Relaxed point defects in Cu2CdGeTe4 (I-42m)

Each is one defect in a periodic cell, named by the atoms that it adds and removes. Nearby atoms may have rearranged, and its site needn't be the most stable one. Unless it was free, the lattice is the bulk crystal's, which may come from another functional.

One Ge vacancy (Cd6Cu12Ge5Te24, charge -4), loosely relaxed in r2SCAN+rVV10:
47
Lattice="3.0755 -9.2264 -5.957 3.0755 9.2264 -5.957 9.2264 -3.0755 5.957" pbc="T T T"
Cd 6.135 0.006 -11.838
Cu 9.182 0.09 -8.881
Cu 6.053 -3.018 -8.85
Te 7.597 -4.681 -7.597
Te 10.808 -1.465 -7.594
Te 4.701 4.674 -7.583
Te 7.49 1.347 -7.488
Te 4.853 -1.302 -7.447
Cd 3.197 -2.961 -6.103
Cd 9.127 2.96 -6.057
Ge 6.127 -6.111 -5.966
Ge 12.295 -0.016 -5.948
Cd 9.1 -3.005 -5.808
Cd 3.146 2.99 -5.806
Te 4.806 1.344 -4.458
Te 7.604 -7.604 -4.361
Te 7.482 -1.327 -4.443
Te 4.696 -4.656 -4.324
Te 10.866 -4.67 -4.323
Te 10.842 1.434 -4.299
Te 7.579 4.681 -4.323
Te 4.7 7.6 -4.254
Te 13.75 -1.429 -4.239
Cu 9.226 -6.147 -2.996
Cu 6.282 -3.05 -3.035
Cu 9.198 -0.134 -3.031
Cu 3.134 0.096 -3.04
Cu 6.034 3.026 -3.037
Cu 9.202 6.147 -2.978
Cu 3.175 -6.174 -2.931
Cu 12.378 -3.158 -2.884
Te 7.771 1.605 -1.773
Te 4.546 -1.64 -1.716
Te 10.691 -7.757 -1.624
Te 7.761 -4.567 -1.604
Te 10.725 -1.629 -1.62
Te 1.601 1.599 -1.62
Te 10.687 4.52 -1.622
Cd 6.146 0.026 -0.093
Ge 9.247 -3.082 -0.022
Ge 3.074 -3.039 -0.008
Ge 9.16 3.04 -0.02
Te 10.706 -4.514 1.637
Te 7.754 -1.613 1.61
Te 10.675 1.652 1.628
Cu 9.26 -6.156 2.974
Cu 9.23 0.002 2.975

One Ge vacancy (Cd6Cu12Ge5Te24, charge -2), loosely relaxed in r2SCAN+rVV10:
47
Lattice="3.0755 -9.2264 -5.957 3.0755 9.2264 -5.957 9.2264 -3.0755 5.957" pbc="T T T"
Cd 6.153 0.011 -11.853
Cu 6.013 -3.009 -8.867
Cu 9.16 0.125 -8.87
Te 7.572 -4.665 -7.616
Te 10.792 -1.447 -7.599
Te 4.726 4.657 -7.589
Te 4.803 -1.313 -7.434
Te 7.464 1.312 -7.401
Cd 3.173 -3.002 -6.083
Cd 9.132 2.984 -6.076
Ge 6.135 -6.136 -5.982
Ge 12.303 -0.016 -5.958
Cd 9.083 -2.974 -5.859
Cd 3.176 2.959 -5.868
Ge 6.129 6.17 -5.928
Te 7.596 -7.606 -4.354
Te 7.459 -1.31 -4.371
Te 4.837 1.34 -4.371
Te 4.7 -4.69 -4.327
Te 10.844 -4.666 -4.346
Te 13.767 -1.425 -4.251
Te 10.857 1.455 -4.328
Te 7.591 4.685 -4.318
Te 4.687 7.611 -4.234
Cu 9.22 -0.088 -3.052
Cu 9.222 -6.135 -3.016
Cu 6.234 -3.051 -3.03
Cu 3.139 0.059 -3.027
Cu 6.077 3.049 -2.998
Cu 9.198 6.164 -2.98
Cu 3.215 -6.208 -2.91
Cu 12.376 -3.164 -2.944
Te 4.522 -1.66 -1.664
Te 10.727 -1.643 -1.658
Te 1.606 1.599 -1.659
Te 7.802 1.62 -1.71
Te 10.674 -7.757 -1.643
Te 7.757 -4.553 -1.635
Te 10.704 4.534 -1.644
Cd 6.148 0.018 -0.068
Ge 9.237 -3.081 -0.026
Ge 9.207 3.075 -0.027
Te 10.701 -4.526 1.624
Te 7.762 -1.614 1.615
Te 10.695 1.626 1.607
Cu 9.274 -6.17 2.975
Cu 9.226 0.016 2.969

One Ge vacancy (Cd6Cu12Ge5Te24, charge -3, atomic moments summing to 0.7 μB), loosely relaxed in r2SCAN+rVV10:
47
Lattice="3.0755 -9.2264 -5.957 3.0755 9.2264 -5.957 9.2264 -3.0755 5.957" pbc="T T T"
Cd 6.143 0.009 -11.844
Cu 6.035 -3.012 -8.858
Cu 9.168 0.118 -8.871
Te 7.585 -4.673 -7.607
Te 10.799 -1.45 -7.599
Te 4.719 4.665 -7.593
Te 4.824 -1.31 -7.438
Te 7.472 1.329 -7.438
Cd 3.181 -2.988 -6.094
Cd 9.131 2.973 -6.071
Ge 6.134 -6.125 -5.974
Ge 12.301 -0.019 -5.953
Cd 3.168 2.972 -5.858
Ge 6.131 6.178 -5.942
Cd 9.087 -2.981 -5.843
Te 7.599 -7.607 -4.358
Te 7.463 -1.318 -4.394
Te 4.815 1.345 -4.399
Te 4.699 -4.677 -4.329
Te 10.851 -4.663 -4.341
Te 10.849 1.444 -4.318
Te 7.588 4.685 -4.325
Te 13.759 -1.427 -4.245
Te 4.695 7.611 -4.241
Cu 9.224 -6.14 -3.013
Cu 6.25 -3.057 -3.028
Cu 9.211 -0.107 -3.041
Cu 3.131 0.069 -3.023
Cu 6.063 3.044 -3.012
Cu 9.2 6.159 -2.977
Cu 3.202 -6.197 -2.923
Cu 12.375 -3.162 -2.917
Te 4.53 -1.655 -1.683
Te 7.793 1.617 -1.733
Te 10.68 -7.759 -1.637
Te 7.762 -4.562 -1.621
Te 10.723 -1.638 -1.641
Te 1.602 1.598 -1.637
Te 10.699 4.527 -1.636
Cd 6.147 0.021 -0.08
Ge 9.241 -3.083 -0.023
Ge 9.191 3.062 -0.022
Te 10.704 -4.522 1.629
Te 7.76 -1.614 1.612
Te 10.694 1.635 1.615
Cu 9.268 -6.167 2.972
Cu 9.229 0.01 2.971

One Ge vacancy (Cd6Cu12Ge5Te24, charge -1, atomic moments summing to 0.7 μB), relaxed in r2SCAN+rVV10:
47
Lattice="3.0755 -9.2264 -5.957 3.0755 9.2264 -5.957 9.2264 -3.0755 5.957" pbc="T T T"
Cd 6.15 0.005 -11.861
Cu 6.033 -3.026 -8.86
Cu 9.163 0.098 -8.858
Te 7.58 -4.682 -7.61
Te 10.8 -1.457 -7.593
Te 4.706 4.668 -7.585
Te 4.832 -1.323 -7.424
Te 7.478 1.349 -7.424
Cd 3.166 -3.003 -6.088
Cd 9.145 3.008 -6.055
Ge 6.136 -6.156 -5.976
Ge 12.303 -0.022 -5.952
Cd 9.104 -2.999 -5.86
Cd 3.15 2.974 -5.867
Ge 6.128 6.175 -5.941
Te 7.476 -1.305 -4.394
Te 4.837 1.353 -4.404
Te 7.586 -7.612 -4.326
Te 4.702 -4.696 -4.325
Te 10.847 -4.682 -4.328
Te 10.862 1.462 -4.332
Te 7.592 4.702 -4.323
Te 13.756 -1.449 -4.244
Te 4.679 7.608 -4.236
Cu 9.221 -0.072 -3.061
Cu 9.226 -6.144 -2.999
Cu 6.228 -3.039 -3.048
Cu 3.141 0.062 -3.039
Cu 6.084 3.053 -3.023
Cu 9.207 6.163 -2.983
Cu 3.18 -6.179 -2.912
Cu 12.364 -3.179 -2.903
Te 7.748 -4.545 -1.656
Te 4.529 -1.642 -1.671
Te 10.712 -1.64 -1.656
Te 1.611 1.591 -1.664
Te 7.789 1.621 -1.705
Te 10.679 -7.774 -1.637
Te 10.7 4.534 -1.644
Cd 6.147 0.018 -0.05
Ge 9.225 -3.078 -0.027
Ge 9.208 3.072 -0.031
Te 10.704 -4.523 1.612
Te 7.766 -1.613 1.621
Te 10.689 1.631 1.618
Cu 9.271 -6.16 2.973
Cu 9.234 0.012 2.972

One interstitial Te atom (Cd6Cu12Ge6Te25, charge -2), relaxed in r2SCAN+rVV10:
49
Lattice="3.0755 -9.2264 -5.957 3.0755 9.2264 -5.957 9.2264 -3.0755 5.957" pbc="T T T"
Cu 6.398 -2.956 -8.885
Te 4.769 -1.44 -7.679
Te 7.787 -4.618 -7.572
Te 7.614 1.531 -7.6
Te 4.705 4.71 -7.628
Te 10.762 -1.371 -7.504
Ge 6.168 0.01 -6.009
Ge 6.27 -6.047 -5.944
Cd 9.362 -3.118 -5.821
Te 4.61 1.449 -4.468
Te 4.694 -4.663 -4.411
Te 7.586 -1.474 -4.371
Te 13.861 -1.419 -4.447
Te 10.906 1.53 -4.354
Te 7.639 4.78 -4.365
Te 4.767 7.74 -4.389
Te 7.631 -7.531 -4.295
Te 10.97 -4.81 -4.297
Cu 6.007 3.186 -3.256
Cu 12.465 -3.082 -3.165
Cu 3.053 0.001 -3.059
Cu 9.27 -0.01 -3.15
Cu 6.158 -9.14 -2.961
Cu 3.092 -6.101 -3.03
Cu 9.285 -6.139 -2.979
Cu 6.203 -3.143 -3.041
Cu 8.991 5.958 -2.56
Te 7.649 1.664 -2.077
Te 10.759 -1.692 -1.907
Te 4.492 -1.714 -1.799
Te 7.824 -4.52 -1.687
Te 10.739 -7.755 -1.649
Te 1.788 1.657 -1.559
Te 10.524 4.231 -1.399
Cd 5.668 0.342 -0.474
Cd 12.197 -0.04 -0.204
Cd 6.226 -6.063 -0.056
Ge 9.272 -9.154 -0.016
Cd 12.32 -6.069 -0.042
Ge 3.073 -3.03 -0.041
Ge 9.137 -2.859 0.061
Ge 9.028 2.533 0.146
Te 8.135 -0.096 0.731
Te 10.693 -4.555 1.557
Te 11.058 1.626 1.778
Te 8.121 -2.266 2.712
Cu 9.231 -6.072 3.033
Cu 9.417 0.049 3.034
Cd 9.17 -3.128 5.763

One interstitial Te atom (Cd6Cu12Ge6Te25, charge -1, atomic moments summing to 0.7 μB), loosely relaxed in r2SCAN+rVV10:
49
Lattice="3.0755 -9.2264 -5.957 3.0755 9.2264 -5.957 9.2264 -3.0755 5.957" pbc="T T T"
Cu 6.383 -2.981 -8.866
Te 4.775 -1.439 -7.665
Te 7.62 1.509 -7.579
Te 4.716 4.725 -7.604
Te 7.71 -4.668 -7.531
Te 10.795 -1.398 -7.522
Cd 3.145 -3.113 -6.082
Ge 6.163 0.007 -5.983
Ge 6.178 -6.105 -5.936
Cd 9.336 -3.125 -5.845
Te 4.707 -4.662 -4.359
Te 7.608 -1.463 -4.353
Te 13.855 -1.407 -4.382
Te 4.59 1.431 -4.445
Te 7.596 4.758 -4.362
Te 7.61 -7.477 -4.269
Te 10.978 -4.774 -4.301
Te 10.918 1.501 -4.338
Te 4.795 7.71 -4.325
Cu 5.944 3.192 -3.244
Cu 12.437 -3.059 -3.086
Cu 3.012 -0.032 -3.065
Cu 9.258 0.019 -3.103
Cu 3.105 -6.099 -2.984
Cu 9.288 -6.082 -2.952
Cu 6.217 -3.112 -3.012
Cu 6.194 -9.132 -2.947
Cu 9.03 5.995 -2.673
Te 7.677 1.744 -2.076
Te 4.489 -1.686 -1.791
Te 10.74 -1.656 -1.843
Te 10.709 -7.803 -1.714
Te 7.81 -4.497 -1.626
Te 1.694 1.605 -1.599
Te 10.599 4.338 -1.462
Cd 5.614 0.414 -0.471
Cd 12.228 0.001 -0.147
Cd 12.284 6.08 -0.065
Ge 9.281 -9.181 -0.012
Cd 6.202 -6.097 -0.007
Ge 3.079 -3.01 -0.033
Ge 9.277 -3.013 0.061
Ge 9.119 2.676 0.078
Te 8.099 -0.083 0.572
Te 10.773 -4.674 1.526
Te 11.008 1.659 1.775
Te 8.118 -2.261 2.422
Cu 9.248 -6.09 3.019
Cu 9.384 0.04 2.957

One interstitial Te atom (Cd6Cu12Ge6Te25, charge -3, atomic moments summing to 0.7 μB), loosely relaxed in r2SCAN+rVV10:
49
Lattice="3.0755 -9.2264 -5.957 3.0755 9.2264 -5.957 9.2264 -3.0755 5.957" pbc="T T T"
Cu 6.457 -2.929 -8.843
Te 4.787 -1.438 -7.666
Te 4.715 4.708 -7.662
Te 10.745 -1.395 -7.553
Te 7.617 1.521 -7.617
Te 7.834 -4.607 -7.536
Cd 3.09 -2.961 -5.977
Ge 6.177 0.015 -5.992
Ge 6.302 -6.053 -5.943
Cd 9.402 -3.106 -5.785
Te 13.836 -1.455 -4.461
Te 4.573 1.449 -4.493
Te 4.681 -4.683 -4.427
Te 7.601 -1.478 -4.355
Te 10.898 1.49 -4.375
Te 7.596 4.753 -4.399
Te 4.744 7.757 -4.429
Te 7.669 -7.559 -4.32
Te 10.988 -4.806 -4.278
Cu 5.946 3.184 -3.3
Cu 3.078 -6.136 -3.058
Cu 6.169 -3.141 -3.067
Cu 12.445 -3.067 -3.095
Cu 9.259 -0.003 -3.102
Cu 6.152 -9.136 -3.005
Cu 9.281 -6.141 -2.975
Cu 3.043 0.009 -3.037
Cu 8.967 5.909 -2.608
Te 7.638 1.721 -2.115
Te 4.513 -1.674 -1.804
Te 10.739 -1.681 -1.843
Te 7.771 -4.548 -1.719
Te 10.741 -7.728 -1.628
Te 1.795 1.663 -1.531
Te 10.508 4.185 -1.46
Cd 5.771 0.355 -0.499
Cd 12.196 0.001 -0.205
Cd 6.217 -6.088 -0.058
Ge 3.074 -3.008 -0.073
Ge 9.264 -9.186 -0.048
Ge 9.043 -2.852 0.081
Ge 9.052 2.49 0.169
Te 8.202 -0.098 0.79
Te 10.677 -4.52 1.559
Te 11.139 1.637 1.818
Te 8.115 -2.248 2.848
Cu 9.237 -6.102 2.985
Cu 9.459 0.129 3.092
Cd 9.114 -3.157 5.71

One interstitial Cd atom (Cd7Cu12Ge6Te24, charge +1, atomic moments summing to 0.7 μB), relaxed in r2SCAN+rVV10:
49
Lattice="3.0755 -9.2264 -5.957 3.0755 9.2264 -5.957 9.2264 -3.0755 5.957" pbc="T T T"
Cu 6.36 -2.969 -8.773
Te 4.732 -1.468 -7.558
Te 10.788 -1.422 -7.596
Te 7.591 1.455 -7.605
Te 4.668 4.693 -7.638
Te 7.686 -4.707 -7.532
Ge 6.146 -6.159 -5.984
Ge 6.102 6.139 -5.977
Cd 9.244 -3.032 -5.889
Ge 6.177 0.005 -5.945
Cd 9.205 3.009 -5.923
Cd 3.184 3.102 -5.903
Te 7.586 4.708 -4.361
Te 4.718 7.651 -4.357
Te 7.601 -7.585 -4.325
Te 4.711 -4.72 -4.339
Te 7.598 -1.434 -4.283
Te 13.791 -1.412 -4.346
Te 4.661 1.372 -4.311
Te 10.841 1.413 -4.292
Te 10.809 -4.593 -4.204
Cu 6.012 3.144 -3.155
Cu 6.143 -9.186 -2.998
Cu 9.221 -6.156 -2.965
Cu 3.083 -6.134 -2.972
Cu 6.163 -3.105 -3.009
Cu 12.476 -3.104 -3.04
Cu 3.042 -0.064 -2.951
Cu 9.211 -0.007 -2.872
Cu 9.079 6.112 -2.88
Te 10.678 -7.817 -1.705
Te 7.697 -4.609 -1.662
Te 4.507 -1.703 -1.679
Te 1.634 1.613 -1.684
Te 7.642 1.698 -1.721
Te 10.735 4.607 -1.736
Te 10.733 -1.728 -1.632
Cd 12.31 -6.225 -0.064
Cd 6.014 -0.012 -0.063
Ge 9.215 -9.228 -0.018
Ge 9.205 -3.248 -0.014
Cd 9.251 0.107 0.02
Ge 9.225 3.26 0.014
Te 10.725 -4.608 1.612
Te 7.721 -1.725 1.637
Te 10.836 1.745 1.756
Cu 9.217 -6.164 2.931
Cu 9.272 -0.004 2.872
Cd 9.221 -3.052 5.911

Te in place of one Cu atom (Cd6Cu11Ge6Te25, charge +1), loosely relaxed in r2SCAN+rVV10:
48
Lattice="3.0755 -9.2264 -5.957 3.0755 9.2264 -5.957 9.2264 -3.0755 5.957" pbc="T T T"
Cu 6.126 -3.101 -8.955
Te 10.867 -1.626 -7.672
Te 7.58 -4.732 -7.629
Te 4.636 -1.515 -7.639
Te 4.464 4.867 -7.559
Te 8.146 0.868 -7.189
Ge 6.132 -6.227 -6.038
Cd 9.203 -3.131 -5.958
Ge 12.138 -0.036 -5.993
Cd 15.181 -2.924 -5.921
Ge 6.107 -0.172 -5.916
Ge 6.023 6.263 -5.947
Te 4.897 -4.456 -4.493
Te 4.726 1.433 -4.355
Te 4.545 7.685 -4.357
Te 7.592 -7.581 -4.329
Te 10.873 -4.711 -4.318
Te 13.669 -1.237 -4.304
Te 10.817 1.529 -4.321
Te 7.456 4.791 -4.291
Te 7.658 -1.48 -4.243
Cu 6.303 -9.426 -3.194
Cu 12.372 -3.058 -3.072
Cu 9.243 -6.162 -2.992
Cu 3.085 0.01 -3.002
Cu 9.282 0.028 -2.972
Cu 6.145 3.049 -2.981
Cu 6.25 -3.014 -2.866
Te 3.798 -5.96 -2.256
Te 10.587 -7.878 -1.682
Te 10.703 -1.658 -1.708
Te 4.495 -1.632 -1.65
Te 1.563 1.569 -1.681
Te 7.761 1.602 -1.672
Te 7.813 -4.561 -1.633
Te 10.662 4.531 -1.623
Cd 12.099 -6.165 -0.1
Ge 9.218 -3.034 -0.049
Cd 12.231 -0.072 0.022
Cd 6.123 0.006 -0.026
Ge 9.194 3.05 -0.019
Cd 6.075 -5.955 0.064
Te 10.674 -4.46 1.598
Te 7.76 -1.626 1.594
Te 10.645 1.604 1.627
Cu 9.152 -6.024 2.872
Cu 6.209 -3.154 2.889
Cu 9.212 -0.024 2.958

Cu in place of one Te atom (Cd6Cu13Ge6Te23, charge -1), loosely relaxed in r2SCAN+rVV10:
48
Lattice="3.0755 -9.2264 -5.957 3.0755 9.2264 -5.957 9.2264 -3.0755 5.957" pbc="T T T"
Cd 6.166 0.057 -11.806
Te 7.661 -1.308 -9.813
Cu 6.028 -3.05 -8.808
Cu 7.332 0.827 -8.14
Te 7.634 -4.692 -7.67
Te 4.794 4.732 -7.579
Te 10.882 -1.497 -7.49
Te 4.447 -1.61 -7.439
Cd 8.592 2.683 -6.819
Ge 6.204 -0.025 -6.233
Ge 6.181 -6.123 -5.991
Cd 3.123 3.08 -5.981
Cd 9.144 -3.092 -5.895
Ge 12.336 -0.005 -5.823
Te 10.697 1.56 -4.539
Te 7.682 4.643 -4.501
Te 7.753 -7.487 -4.375
Te 4.783 1.414 -4.448
Te 4.756 -4.699 -4.289
Te 10.878 -4.649 -4.293
Te 7.533 -1.406 -4.342
Te 13.896 -1.386 -4.07
Cu 9.257 0.034 -3.083
Cu 6.19 3.109 -3.092
Cu 3.153 0.021 -3.026
Cu 12.244 2.961 -3.011
Cu 9.194 6.073 -2.998
Cu 6.503 -9.065 -2.906
Cu 9.295 -6.069 -2.872
Cu 6.243 -3.098 -2.916
Cu 12.338 -3.058 -2.91
Cu 3.39 -6.146 -2.688
Te 4.574 -1.593 -1.659
Te 10.662 -1.574 -1.661
Te 7.803 1.666 -1.706
Te 10.68 -7.829 -1.594
Te 1.658 1.596 -1.642
Te 10.744 4.533 -1.58
Te 7.739 -4.585 -1.519
Cd 6.226 0.02 -0.07
Ge 9.201 -3.039 0
Ge 9.215 3.099 0.004
Ge 3.062 -2.892 0.142
Cd 12.129 -6.245 0.188
Te 10.7 1.639 1.618
Te 10.596 -4.477 1.725
Te 7.751 -1.603 1.673
Cu 9.265 0.004 2.988

Cu in place of one Te atom (Cd6Cu13Ge6Te23, charge -3), relaxed in r2SCAN+rVV10:
48
Lattice="3.0755 -9.2264 -5.957 3.0755 9.2264 -5.957 9.2264 -3.0755 5.957" pbc="T T T"
Te 7.605 -1.24 -9.915
Cu 6.049 -3.009 -8.834
Cu 7.032 0.842 -8.286
Te 7.648 -4.673 -7.702
Te 10.812 -1.456 -7.649
Te 4.763 4.699 -7.609
Te 4.486 -1.642 -7.348
Cd 8.619 2.43 -6.93
Ge 6.224 0.046 -6.165
Ge 6.178 -6.108 -6.019
Cd 9.184 -3.032 -5.973
Cd 3.137 3.076 -5.968
Ge 12.262 -0.101 -5.742
Ge 6.099 6.175 -5.702
Te 10.566 1.622 -4.594
Te 7.776 4.41 -4.6
Te 7.716 -7.495 -4.387
Te 4.714 1.391 -4.361
Te 4.794 -4.63 -4.323
Te 10.887 -4.603 -4.31
Te 7.565 -1.438 -4.334
Te 14.125 -1.551 -3.968
Cu 9.252 0.047 -3.079
Cu 6.201 3.077 -3.077
Cu 9.121 6.016 -3.083
Cu 3.123 -0.057 -2.976
Cu 12.182 2.933 -3.039
Cu 9.283 -6.04 -2.945
Cu 6.262 -3.084 -2.899
Cu 6.304 -8.896 -2.834
Cu 3.429 -6.051 -2.763
Cu 12.392 -3.099 -2.848
Te 10.697 -1.564 -1.684
Te 1.644 1.619 -1.695
Te 7.76 1.604 -1.652
Te 10.576 -7.859 -1.595
Te 4.507 -1.703 -1.581
Te 10.673 4.503 -1.626
Te 7.739 -4.611 -1.509
Ge 9.214 -3.05 -0.036
Cd 6.146 -0.041 -0.049
Ge 9.18 3.088 0.01
Cd 12.063 -6.29 0.142
Te 10.689 1.649 1.62
Te 10.572 -4.502 1.724
Te 7.743 -1.643 1.655
Cu 9.202 0.025 2.977
Cd 9.213 -3.05 5.926

Cu in place of one Te atom (Cd6Cu13Ge6Te23, charge -2, atomic moments summing to 0.7 μB), relaxed in r2SCAN+rVV10:
48
Lattice="3.0755 -9.2264 -5.957 3.0755 9.2264 -5.957 9.2264 -3.0755 5.957" pbc="T T T"
Te 7.627 -1.276 -9.893
Cu 6.049 -3.024 -8.834
Cu 7.054 0.857 -8.288
Te 7.642 -4.686 -7.693
Te 10.832 -1.48 -7.604
Te 4.742 4.718 -7.599
Te 4.484 -1.657 -7.362
Cd 8.625 2.451 -6.908
Ge 6.202 0.027 -6.192
Cd 3.076 -9.217 -5.959
Ge 6.185 -6.125 -6.008
Cd 9.177 -3.06 -5.959
Cd 3.113 3.07 -5.974
Ge 12.302 -0.089 -5.77
Ge 6.12 6.223 -5.759
Te 10.626 1.597 -4.586
Te 7.748 4.468 -4.597
Te 7.699 -7.522 -4.362
Te 7.56 -1.417 -4.357
Te 4.734 1.401 -4.395
Te 4.785 -4.659 -4.311
Te 10.877 -4.628 -4.299
Te 14.067 -1.554 -3.97
Cu 9.25 0.051 -3.086
Cu 6.199 3.084 -3.085
Cu 9.127 6.031 -3.084
Cu 3.122 -0.025 -2.995
Cu 12.194 2.958 -3.034
Cu 9.266 -6.057 -2.926
Cu 6.256 -3.072 -2.919
Cu 6.32 -8.944 -2.798
Cu 3.377 -6.047 -2.751
Cu 12.368 -3.117 -2.839
Te 10.674 -1.579 -1.684
Te 1.643 1.613 -1.677
Te 7.766 1.618 -1.666
Te 10.603 -7.853 -1.605
Te 4.528 -1.657 -1.621
Te 10.672 4.518 -1.621
Te 7.718 -4.601 -1.531
Cd 6.164 -0.023 -0.052
Ge 9.197 -3.053 -0.028
Ge 9.188 3.086 0.008
Cd 12.073 -6.292 0.157
Te 10.688 1.645 1.621
Te 10.579 -4.495 1.713
Te 7.741 -1.632 1.655
Cu 9.222 0.016 2.977

Cu in place of one Te atom (Cd6Cu13Ge6Te23, charge -4, atomic moments summing to 0.7 μB), loosely relaxed in r2SCAN+rVV10:
48
Lattice="3.0755 -9.2264 -5.957 3.0755 9.2264 -5.957 9.2264 -3.0755 5.957" pbc="T T T"
Cd 6.126 0.014 -11.841
Te 7.642 -1.218 -9.826
Cu 6.036 -2.987 -8.826
Cu 7.053 0.864 -8.255
Te 10.82 -1.453 -7.715
Te 4.717 4.687 -7.677
Te 4.459 -1.662 -7.321
Cd 8.647 2.419 -6.87
Ge 6.198 0.065 -6.186
Ge 6.177 -6.11 -6.011
Cd 9.196 -3.004 -6.043
Cd 3.136 3.088 -5.993
Ge 12.306 -0.175 -5.76
Ge 6.026 6.183 -5.732
Te 10.598 1.579 -4.622
Te 7.74 4.424 -4.618
Te 7.725 -7.494 -4.381
Te 7.568 -1.437 -4.38
Te 4.681 1.397 -4.363
Te 4.798 -4.642 -4.302
Te 10.885 -4.58 -4.344
Te 14.169 -1.557 -3.843
Cu 9.242 0.043 -3.1
Cu 12.153 2.96 -3.083
Cu 6.187 3.075 -3.091
Cu 9.129 5.995 -3.106
Cu 9.3 -6.033 -2.96
Cu 3.115 -0.06 -2.964
Cu 6.272 -3.066 -2.912
Cu 6.311 -8.847 -2.793
Cu 12.381 -3.119 -2.834
Cu 3.47 -6.03 -2.684
Te 4.553 4.551 -1.761
Te 10.685 -1.564 -1.696
Te 1.624 1.591 -1.654
Te 7.753 1.604 -1.672
Te 10.586 -7.853 -1.623
Te 4.521 -1.703 -1.591
Te 10.685 4.519 -1.608
Te 7.744 -4.605 -1.529
Ge 9.215 -3.051 -0.046
Cd 6.141 -0.043 -0.049
Ge 9.179 3.086 -0.003
Cd 12.054 -6.332 0.165
Te 7.749 -1.646 1.65
Te 10.697 1.655 1.617
Te 10.577 -4.497 1.716
Cu 9.229 0.01 2.978

Cu in place of one Ge atom (Cd6Cu13Ge5Te24, charge -3), relaxed in r2SCAN+rVV10:
48
Lattice="3.0755 -9.2264 -5.957 3.0755 9.2264 -5.957 9.2264 -3.0755 5.957" pbc="T T T"
Cd 6.132 -0.003 -11.847
Cu 6.088 -3.056 -8.912
Te 7.591 -4.679 -7.599
Te 10.818 -1.472 -7.604
Te 4.767 -1.381 -7.557
Te 7.556 1.403 -7.555
Te 4.694 4.676 -7.59
Cd 3.157 -2.997 -6.056
Ge 6.127 -6.114 -5.964
Cu 6.143 0.021 -5.959
Ge 12.288 -0.009 -5.96
Cd 9.159 2.992 -6.008
Cd 9.128 -3.022 -5.864
Cd 3.136 2.999 -5.871
Te 7.61 -7.599 -4.363
Te 7.537 -1.392 -4.364
Te 4.752 1.406 -4.353
Te 4.699 -4.659 -4.315
Te 10.85 -4.685 -4.34
Te 13.748 -1.425 -4.27
Te 10.848 1.439 -4.299
Te 7.59 4.682 -4.309
Te 4.707 7.599 -4.266
Cu 6.144 -9.172 -2.954
Cu 3.131 -6.157 -2.956
Cu 9.227 -6.154 -2.993
Cu 6.225 -3.063 -2.977
Cu 12.342 -3.121 -2.96
Cu 9.218 -0.087 -3.009
Cu 3.086 0.061 -3.003
Cu 6.097 3.054 -2.979
Cu 9.219 6.147 -2.979
Te 4.526 -1.63 -1.69
Te 7.78 1.595 -1.727
Te 10.687 -7.767 -1.633
Te 7.77 -4.566 -1.606
Te 10.721 -1.636 -1.634
Te 1.589 1.607 -1.611
Te 10.687 4.519 -1.622
Cd 6.152 0.009 -0.065
Ge 3.073 -3.061 0
Ge 9.25 -3.084 -0.016
Ge 9.18 3.043 -0.014
Te 10.7 -4.524 1.642
Te 7.769 -1.622 1.619
Te 10.676 1.624 1.612
Cu 9.248 -6.152 2.98
Cu 9.23 0 2.976

Cu in place of one Ge atom (Cd6Cu13Ge5Te24, charge -1), relaxed in r2SCAN+rVV10:
48
Lattice="3.0755 -9.2264 -5.957 3.0755 9.2264 -5.957 9.2264 -3.0755 5.957" pbc="T T T"
Cd 6.141 0.008 -11.862
Cu 6.081 -3.058 -8.922
Te 7.586 -4.673 -7.607
Te 10.793 -1.455 -7.603
Te 4.705 4.657 -7.586
Te 4.734 -1.4 -7.544
Te 7.545 1.416 -7.531
Ge 6.136 -6.135 -5.979
Cd 3.124 -3.017 -6.032
Cu 6.149 -0.001 -5.974
Cd 9.166 3.017 -6.005
Cd 9.119 -3.006 -5.885
Cd 3.155 2.984 -5.879
Ge 6.136 6.148 -5.938
Te 7.599 -7.602 -4.356
Te 4.713 -4.666 -4.334
Te 10.839 -4.681 -4.343
Te 7.517 -1.368 -4.312
Te 13.752 -1.414 -4.283
Te 4.781 1.367 -4.309
Te 10.858 1.45 -4.315
Te 7.588 4.681 -4.304
Te 4.693 7.603 -4.269
Cu 6.12 -9.159 -2.969
Cu 3.148 -6.144 -2.984
Cu 9.22 -6.144 -3.007
Cu 6.216 -3.065 -2.981
Cu 12.342 -3.118 -2.996
Cu 9.244 -0.064 -3.014
Cu 3.11 0.032 -2.967
Cu 6.109 3.052 -2.971
Cu 9.201 6.152 -2.974
Te 7.797 1.605 -1.693
Te 10.675 -7.763 -1.646
Te 7.768 -4.56 -1.619
Te 4.523 -1.662 -1.646
Te 10.729 -1.649 -1.635
Te 1.594 1.606 -1.64
Te 10.701 4.528 -1.64
Ge 9.212 -9.23 -0.019
Ge 9.233 -3.082 -0.009
Cd 6.154 0.003 -0.047
Ge 9.209 3.07 -0.027
Te 10.7 -4.518 1.645
Te 7.762 -1.624 1.632
Te 10.681 1.618 1.612
Cu 9.265 -6.162 2.975
Cu 9.224 0.009 2.971
